Monoclinic CaAgGaTe3 from first principles

This crystal was derived from MgAgGaTe3 (Cm; itself a constructed crystal) by replacing Mg by Ca.

We optimised the atoms and lattice with plane-wave r2SCAN in our DFT code, keeping the symmetry. We then ran the hybrid HSE06 (our DFT code) on the result. For comparison we relaxed it with PBEsol (our DFT code).

Computing times, on virtual CPUs of a shared AMD EPYC server
Method | k-points | One run
r2SCAN (our DFT code) | 6×5×6 | 2 min on 1 CPU
PBEsol (our DFT code) | 6×5×6 | 57 s on 1 CPU
HSE06 (our DFT code) | 4×3×4 | 75 s on 2 CPUs
One run is the wall time to compute the 6-atom cell from scratch, at fixed geometry with those k-points, plus any analysis of its bands, orbitals and charges, which differs between methods. Semilocal runs correct the energies, forces and stresses of HSE06 (our DFT code) for a coarse k-mesh, and a single run's time leaves them out.

A machine-learned potential finds that this structure, once disturbed, distorts and gains at least 40 meV per atom. Spin-orbit coupling is left out of the properties listed below, though the crystal holds Te. The HSE06 k-mesh is coarse, which can put its gap about 0.05 eV off.

data_CaAgGaTe3
_symmetry_space_group_name_H-M 'Cm'
_symmetry_Int_Tables_number 8
_cell_length_a 15.214
_cell_length_b 4.521
_cell_length_c 6.776
_cell_angle_alpha 90
_cell_angle_beta 115.86
_cell_angle_gamma 90
loop_
_atom_site_label
_atom_site_fract_x
_atom_site_fract_y
_atom_site_fract_z
Ca1 0.3242 0 0.3182
Ga1 0.6588 0 0.6311
Ag1 0.0076 0 0.0109
Te1 0.1504 0 0.8524
Te2 0.5105 0 0.2503
Te3 0.8283 0 0.6211

Ca has 4 Te at 3.04 to 3.11 Å; Ga has 4 Te at 2.58 to 2.75 Å; Ag has 4 Te at 2.77 to 2.85 Å.

Property | r2SCAN | HSE06 | PBEsol
Band gap (eV) | 0.58 | 1.02 | 0.28
Formation energy (eV/atom) | −0.718 | n/a | −0.547
Volume per atom (Å³) | 34.95 | n/a | 33.79
Harmonic-mean electron mass (m_e) | 0.178 | 0.187 | n/a
Highest TO phonon at Γ (cm⁻¹) | n/a | n/a | 215

In r2SCAN the valence edge is mainly Te p. HLE16 in the program VASP disagrees on the harmonic-mean electron mass, giving 0.344 m_e.

At 0 K, PBEsol finds it unstable against strain.